Relaxed structures: Cmc21 Ag2GeS3(100) on F-43m BeTe(110)

3 cells of Ag2GeS3(100) on 6 of BeTe(110), with [010] along [1-1-2]; the film is strained by +1.4% and −1.2% in the plane and +0.1% along its normal. The learned potential PET-MAD placed the film on the substrate, for up to three pairs of terminations. DFT then relaxed up to 6 Å on each side of the interface, with the rest of the substrate held and the rest of the film rigid, and the same atoms of each slab alone.

The interface (48 Ag, 60 Be, 24 Ge, 72 S and 60 Te atoms), relaxed in r2SCAN+rVV10:
264
Lattice="3.9915 5.6448 0 -15.966 11.2897 0 0 0 56" pbc="T T F"
Te 0.005 1.301 7.174
Te -7.978 6.946 7.174
Te -3.986 6.946 7.174
Te 0.005 6.946 7.174
Te -11.969 12.591 7.174
Te -7.978 12.591 7.174
Be -1.99 2.413 7.815
Be -9.974 8.058 7.815
Be -5.982 8.058 7.815
Be -1.99 8.058 7.815
Be -13.965 13.702 7.815
Be -9.974 13.702 7.815
Be 0.002 0.013 9.255
Te -5.985 4.237 9.338
Te -1.993 4.237 9.338
Te 1.998 4.237 9.338
Be -7.981 5.658 9.255
Be -3.989 5.658 9.255
Be 0.002 5.658 9.255
Te -13.968 9.882 9.338
Te -9.976 9.882 9.338
Te -5.985 9.882 9.338
Be -11.972 11.303 9.255
Be -7.981 11.303 9.255
Te 0.002 1.399 11.302
Be -1.994 2.812 11.329
Te -7.981 7.044 11.302
Te -3.989 7.044 11.302
Te 0.002 7.044 11.302
Be -9.977 8.457 11.329
Be -5.985 8.457 11.329
Be -1.994 8.457 11.329
Te -11.972 12.689 11.302
Te -7.981 12.689 11.302
Be -13.968 14.102 11.329
Be -9.977 14.102 11.329
Be 0 0 13.299
Te -5.987 4.234 13.299
Te -1.996 4.234 13.299
Te 1.996 4.234 13.299
Be -7.983 5.645 13.299
Be -3.991 5.645 13.299
Be 0 5.645 13.299
Te -13.97 9.879 13.299
Te -9.979 9.879 13.299
Te -5.987 9.879 13.299
Be -11.974 11.29 13.299
Be -7.983 11.29 13.299
Te 0 1.411 15.295
Be -1.996 2.822 15.295
Be 1.996 2.822 15.295
Te -7.983 7.056 15.295
Te -3.991 7.056 15.295
Te 0 7.056 15.295
Be -9.979 8.467 15.295
Be -5.987 8.467 15.295
Be -1.996 8.467 15.295
Te -11.974 12.701 15.295
Te -7.983 12.701 15.295
Be -9.979 14.112 15.295
Be 0 0 17.29
Te -5.987 4.234 17.29
Te -1.996 4.234 17.29
Te 1.996 4.234 17.29
Be -7.983 5.645 17.29
Be -3.991 5.645 17.29
Be 0 5.645 17.29
Te -13.97 9.879 17.29
Te -9.979 9.879 17.29
Te -5.987 9.879 17.29
Be -11.974 11.29 17.29
Be -7.983 11.29 17.29
Te 0 1.411 19.286
Be -1.996 2.822 19.286
Be 1.996 2.822 19.286
Te -7.983 7.056 19.286
Te -3.991 7.056 19.286
Te 0 7.056 19.286
Be -9.979 8.467 19.286
Be -5.987 8.467 19.286
Be -1.996 8.467 19.286
Te -11.974 12.701 19.286
Te -7.983 12.701 19.286
Be -9.979 14.112 19.286
Te -9.987 9.859 21.233
Be -7.994 11.249 21.23
Be 0.042 0.088 21.335
Te -1.984 4.251 21.262
Te 2.027 4.324 21.253
Be -4.008 5.613 21.308
Be 0.01 5.686 21.321
Te -6.025 9.801 21.286
Te -2.014 9.829 21.286
Te -13.946 9.935 21.263
Be -4.02 11.215 21.286
Be -11.955 11.332 21.267
Be -9.96 8.349 23.136
Be -6.069 8.243 23.188
Te -8.01 12.704 23.204
Te -11.947 12.907 23.188
Te 0.09 1.583 23.329
Be -1.981 2.876 23.258
Be 2.045 3.043 23.292
Be -2.032 8.389 23.268
Be -9.932 14.242 23.287
Te -8.063 6.849 23.368
Te -4.037 6.944 23.381
Te 0.032 7.082 23.361
Be -11.966 11.082 24.601
Be -8.063 10.872 24.67
Te -10.086 9.79 25.054
Te -2.003 4.3 25.212
Te -6.149 9.563 25.203
Te 2.2 4.476 25.276
Te -2.064 9.683 25.292
Te -13.854 9.963 25.29
Be -15.708 11.493 25.341
Be 0.09 5.659 25.428
Be -4.131 10.889 25.411
Be -4.107 5.491 25.492
S 0.766 1.514 27.118
Ag -2.167 7.822 27.276
S -4.58 11.699 27.319
Ag -1.058 3.099 27.414
S -4.308 6.433 27.443
Ag -6.625 7.942 27.393
S -0.339 6.103 27.512
Ag -12.975 14.36 27.497
S -10.738 13.31 27.67
Ag -11.213 10.901 27.908
S -9.035 9.699 28.004
Ag -6.918 10.936 28.054
Ge -15.247 11.894 29.133
Ge -4.192 4.968 29.154
Ge 0.973 6.643 29.206
S 2.765 5.098 29.288
S -2.178 9.489 29.329
S -13.311 10.601 29.265
S -2.54 3.287 29.382
Ge -3.901 11 29.351
S -7.491 13.16 29.381
Ge -9.717 14.01 29.442
Ge -9.464 8.648 29.817
S -7.447 7.436 30.049
S 0.905 1.9 30.906
S -5.233 10.136 30.873
Ag -2.042 7.642 31.008
Ag -11.654 11.334 30.979
Ag -0.684 3.83 31.14
S -3.866 5.889 31.114
S 0.012 6.216 31.13
Ag -7.465 11.255 31.086
S -10.744 13.666 31.326
Ag -13.067 14.709 31.29
S -9.582 9.966 31.52
Ag -5.391 7.759 31.668
S -1.978 3.386 33.356
Ag -4.198 4.601 33.404
S 3.135 4.96 33.358
Ag 1.259 6.637 33.402
S -7.3 7.149 33.356
Ag -9.52 8.364 33.404
S -2.187 8.723 33.358
Ag -4.063 10.4 33.402
S -12.622 10.912 33.356
Ag -14.842 12.127 33.404
S -7.509 12.486 33.358
Ag -9.385 14.164 33.402
S 1.02 2.647 35.203
Ge -0.967 3.908 35.207
S -0.49 6.137 35.207
S -4.302 6.41 35.203
Ge -2.34 7.583 35.204
Ge -6.289 7.671 35.207
S -5.812 9.9 35.207
S -9.624 10.173 35.203
Ge -7.662 11.346 35.204
Ge -11.611 11.434 35.207
S -11.134 13.664 35.207
Ge -12.984 15.109 35.204
Ag -4.205 4.601 37.007
Ag 1.261 6.643 37.009
Ag -9.527 8.365 37.007
Ag -4.061 10.406 37.009
Ag -14.849 12.128 37.007
Ag -9.383 14.169 37.009
S -1.985 3.392 37.056
S 3.13 4.958 37.052
S -7.307 7.155 37.056
S -2.192 8.722 37.052
S -12.629 10.918 37.056
S -7.514 12.485 37.052
S 1.139 2.137 39.218
S -4.183 5.901 39.218
S 0.018 6.208 39.216
S -9.505 9.664 39.218
S -5.304 9.972 39.216
S -10.626 13.735 39.216
Ag -0.737 3.815 39.262
Ag -2.202 7.423 39.264
Ag -6.059 7.578 39.262
Ag -7.524 11.187 39.264
Ag -11.381 11.341 39.262
Ag -12.846 14.95 39.264
S -2.485 3.315 41.067
Ge -4.336 4.76 41.064
S 3.016 5.469 41.063
Ge 1.029 6.731 41.067
S -7.807 7.078 41.067
Ge -9.658 8.524 41.064
S -2.306 9.232 41.063
Ge -4.293 10.494 41.067
S -13.13 10.841 41.067
Ge -14.98 12.287 41.064
S -7.628 12.996 41.063
Ge -9.615 14.257 41.067
S 1.134 2.136 42.911
Ag -0.735 3.821 42.869
S -4.188 5.899 42.911
S 0.011 6.214 42.916
Ag -2.209 7.424 42.867
Ag -6.057 7.584 42.869
S -9.51 9.663 42.911
S -5.311 9.977 42.916
Ag -7.531 11.187 42.867
Ag -11.379 11.347 42.869
S -10.633 13.741 42.916
Ag -12.853 14.95 42.867
S -1.978 3.41 45.085
Ag -4.203 4.558 45.1
S 3.107 4.957 45.087
Ag 1.279 6.669 45.103
S -7.3 7.174 45.085
Ag -9.525 8.321 45.1
S -2.215 8.72 45.087
Ag -4.043 10.432 45.103
S -12.622 10.937 45.085
Ag -14.847 12.084 45.1
S -7.537 12.484 45.087
Ag -9.365 14.195 45.103
S 1 2.66 46.882
S -0.516 6.156 46.884
S -4.322 6.424 46.882
S -5.838 9.919 46.884
S -9.644 10.187 46.882
S -11.16 13.682 46.884
Ge -0.972 3.925 46.952
Ge -2.368 7.596 46.952
Ge -6.294 7.689 46.952
Ge -7.69 11.359 46.952
Ge -11.616 11.452 46.952
Ge -13.012 15.122 46.952
Ag -4.196 4.241 48.2
Ag 1.59 6.763 48.202
Ag -9.518 8.004 48.2
Ag -3.732 10.526 48.202
Ag -14.84 11.767 48.2
Ag -9.054 14.289 48.202
S -1.933 3.461 48.836
S 3.071 4.888 48.839
S -7.255 7.225 48.836
S -2.251 8.651 48.839
S -12.577 10.988 48.836
S -7.573 12.414 48.839

The strained slab of Cmc21 Ag2GeS3(100) alone (48 Ag, 24 Ge and 72 S atoms), relaxed in r2SCAN+rVV10:
144
Lattice="3.9915 5.6448 0 -15.966 11.2897 0 0 0 34.56" pbc="T T F"
S 1.074 2.071 6.576
S -4.248 5.834 6.575
S 0.06 6.285 6.576
S -9.571 9.6 6.576
S -5.259 10.049 6.576
S -10.578 13.812 6.574
Ag -0.4 3.942 7.237
Ag -2.195 7.053 7.238
Ag -5.72 7.707 7.237
Ag -7.515 10.814 7.236
Ag -11.046 11.47 7.239
Ag -12.835 14.572 7.235
S -2.508 3.338 8.519
Ge -4.375 4.777 8.459
S 2.995 5.476 8.515
Ge 1.017 6.757 8.459
S -7.829 7.103 8.52
Ge -9.697 8.541 8.46
S -2.327 9.241 8.52
Ge -4.305 10.522 8.46
S -13.152 10.866 8.522
Ge -15.019 12.303 8.46
S -7.648 13.004 8.519
Ge -9.626 14.284 8.459
S 1.102 2.142 10.325
Ag -0.738 3.846 10.319
S -4.218 5.906 10.325
S 0.007 6.234 10.326
Ag -2.212 7.401 10.319
Ag -6.057 7.61 10.321
S -9.54 9.669 10.326
S -5.316 9.999 10.326
Ag -7.535 11.165 10.318
Ag -11.378 11.374 10.322
S -10.639 13.763 10.326
Ag -12.859 14.93 10.317
S -1.986 3.389 12.502
Ag -4.206 4.604 12.55
S 3.127 4.962 12.504
Ag 1.25 6.64 12.547
S -7.308 7.152 12.502
Ag -9.528 8.367 12.55
S -2.195 8.726 12.504
Ag -4.072 10.403 12.547
S -12.63 10.915 12.502
Ag -14.85 12.13 12.55
S -7.517 12.489 12.504
Ag -9.394 14.166 12.547
S 1.012 2.65 14.349
S -4.31 6.413 14.349
Ge -2.349 7.585 14.35
S -9.632 10.176 14.349
Ge -7.671 11.349 14.35
Ge -12.993 15.112 14.35
Ge -0.975 3.911 14.352
S -0.498 6.14 14.352
Ge -6.297 7.674 14.352
S -5.82 9.903 14.352
Ge -11.619 11.437 14.352
S -11.142 13.666 14.352
S -1.993 3.394 16.202
Ag -4.213 4.604 16.152
S 3.122 4.961 16.197
Ag 1.252 6.646 16.155
S -7.315 7.158 16.202
Ag -9.535 8.367 16.152
S -2.2 8.725 16.197
Ag -4.07 10.409 16.155
S -12.637 10.921 16.202
Ag -14.857 12.131 16.152
S -7.522 12.488 16.197
Ag -9.392 14.172 16.155
S 1.131 2.14 18.364
Ag -0.745 3.817 18.407
S -4.191 5.903 18.364
S 0.009 6.211 18.362
Ag -2.21 7.426 18.409
Ag -6.067 7.581 18.407
S -9.513 9.666 18.364
S -5.313 9.974 18.362
Ag -7.532 11.189 18.409
Ag -11.389 11.344 18.407
S -10.635 13.737 18.362
Ag -12.854 14.953 18.409
S -2.494 3.317 20.212
Ge -4.344 4.763 20.21
S 3.008 5.472 20.208
Ge 1.021 6.733 20.212
S -7.816 7.081 20.212
Ge -9.667 8.526 20.21
S -2.314 9.235 20.208
Ge -4.301 10.496 20.212
S -13.138 10.844 20.212
Ge -14.989 12.29 20.21
S -7.636 12.998 20.208
Ge -9.623 14.26 20.212
Ag -0.744 3.823 22.015
Ag -2.218 7.427 22.012
Ag -6.066 7.587 22.015
Ag -7.54 11.19 22.012
Ag -11.388 11.35 22.015
Ag -12.862 14.953 22.012
S 1.126 2.139 22.057
S -4.196 5.902 22.057
S 0.003 6.217 22.062
S -9.518 9.665 22.057
S -5.319 9.98 22.062
S -10.641 13.743 22.062
S -1.986 3.413 24.23
Ag -4.212 4.561 24.245
S 3.099 4.96 24.233
Ag 1.271 6.672 24.249
S -7.308 7.176 24.23
Ag -9.534 8.324 24.245
S -2.223 8.723 24.233
Ag -4.051 10.435 24.249
S -12.63 10.94 24.23
Ag -14.856 12.087 24.245
S -7.545 12.486 24.233
Ag -9.373 14.198 24.249
S 0.992 2.663 26.027
S -0.525 6.159 26.029
S -4.33 6.426 26.027
S -5.847 9.922 26.029
S -9.652 10.19 26.027
S -11.169 13.685 26.029
Ge -0.981 3.928 26.098
Ge -2.376 7.598 26.098
Ge -6.303 7.691 26.098
Ge -7.698 11.361 26.098
Ge -11.625 11.455 26.098
Ge -13.02 15.125 26.098
Ag -4.204 4.244 27.345
Ag 1.581 6.766 27.348
Ag -9.526 8.007 27.345
Ag -3.741 10.529 27.348
Ag -14.848 11.77 27.345
Ag -9.063 14.292 27.348
S -1.941 3.464 27.981
S 3.063 4.891 27.984
S -7.263 7.227 27.981
S -2.259 8.654 27.984
S -12.585 10.991 27.981
S -7.581 12.417 27.984
